Ru3PtGa4 (R-3m)

The starting structure is a guess, made by putting other elements into another crystal's structure, and relaxing or resizing it with learned potentials.

r2SCAN: meta-GGA DFT (VASP), gave the structure
RPA@r2SCAN: random-phase approximation (VASP), at the r2SCAN geometry
SevenNet-l3i5: machine-learned potential, relaxed for itself

Computing times, on virtual CPUs of a shared Intel Xeon server
Method | k-points | One run
r2SCAN (VASP) | 10×10×10 | not given
r2SCAN (GPAW) | 10×10×10 | 8.5 min on 8 CPUs
rMS-RPBEl (VASP) | 10×10×10 | not given
RPA@r2SCAN (VASP) | n/a | not given
SevenNet-l3i5 | n/a | under 1 s on 1 CPU
One run is the wall time to compute the 8-atom cell from scratch, at fixed geometry with those k-points, plus any analysis of its bands, orbitals and charges, which differs between methods. The RPA's time for a cell covers about twenty starts of its program, on the primitive cell and several k-meshes, which count as one run.

The RPA's numerical error is about 5 meV per atom in a crystal with a clear gap and 15 in one without, or at times three times that, so it doesn't resolve smaller differences. The density of states is a broadened average over interpolated bands, and can be 20% or more from the value at the Fermi level itself.

The crystal is trigonal (R-3m). Its primitive cell in POSCAR format:
Ru3PtGa4
1.0
-4.2596 0 0
2.1298 -3.6889 0
2.1298 1.2296 6.982
Ga Ru Pt
4 3 1
Direct
0.2435 0.1217 0.3652
0.7565 0.8783 0.6348
0.7433 0.3716 0.1149
0.2567 0.6284 0.8851
0 0 0
0.4934 0.2467 0.7401
0.5066 0.7533 0.2599
0 0.5 0.5

Property | r2SCAN | RPA@r2SCAN | SevenNet-l3i5
Formation energy (eV/atom) | −0.465 | −0.467 | −0.385
Volume per atom (Å³) | 13.71 | n/a | 14.24
Bulk modulus (GPa) | n/a | n/a | 195
Density of states at E_F (states/eV per atom) | 0.27 | n/a | n/a

It has no band gap in r2SCAN, and the states at the Fermi level are mainly Ru d.

At 0 K, SevenNet-l3i5 finds no imaginary vibration in a supercell of 32 atoms.